Crystal record: BaAl2C2 (P-3m1)

BaAl2C2 was derived from SrAl2C2 (P-3m1; itself a constructed crystal) by replacing Sr by Ba.

We optimised the atoms and lattice with plane-wave r2SCAN in VASP, keeping the symmetry. We then ran RPA@r2SCAN (VASP) on the result. For comparison we relaxed it with PBEsol (Quantum ESPRESSO).

Computing times, on virtual CPUs of a shared Intel Xeon server
Method | k-points | One run
r2SCAN (VASP) | 12×12×5 | not given
PBEsol (Quantum ESPRESSO) | 12×12×5 | 1.7 min on 1 CPU
r2SCAN+D3(BJ) (GPAW) | 12×12×5 | not given
HSE06 (VASP) | 12×12×6 | not given
RPA@r2SCAN (VASP) | n/a | not given
One run is the wall time to compute the 5-atom cell from scratch, at fixed geometry with those k-points, plus any analysis of its bands, orbitals and charges, which differs between methods. HSE06 (VASP) takes its exact exchange from every second k-point along each axis. The RPA's time for a cell covers about twenty starts of its program, on the primitive cell and several k-meshes, which count as one run.

The formation energy's elemental references include diamond-cubic C. The RPA's numerical error is about 5 meV per atom in a crystal with a clear gap and 15 in one without, or at times three times that, so it doesn't resolve smaller differences. The density of states is a broadened average over interpolated bands, and can be 20% or more from the value at the Fermi level itself.

The crystal is trigonal (P-3m1). Its primitive cell in fractional coordinates:
a, b, c = 3.551, 3.551, 6.987 Å; α, β, γ = 90°, 90°, 120°
C 0.3333 0.6667 0.6857
C 0.6667 0.3333 0.3143
Al 0.3333 0.6667 0.3802
Al 0.6667 0.3333 0.6198
Ba 0 0 0

Property | Method and value
Formation energy (eV/atom) | r2SCAN gives −0.143, PBEsol gives 0.004, RPA@r2SCAN gives −0.145
Volume per atom (Å³) | r2SCAN gives 15.26, PBEsol gives 15.05
Bulk modulus (GPa) | PBEsol gives 112
Density of states at E_F (states/eV per atom) | r2SCAN gives 0.18, PBEsol gives 0.30
Shear modulus (GPa) | PBEsol gives 83
Debye temperature from elasticity (K) | PBEsol gives 557

It has no band gap in r2SCAN, and the states at the Fermi level are mainly C p.

At 0 K, PBEsol finds no imaginary vibration at the zone centre.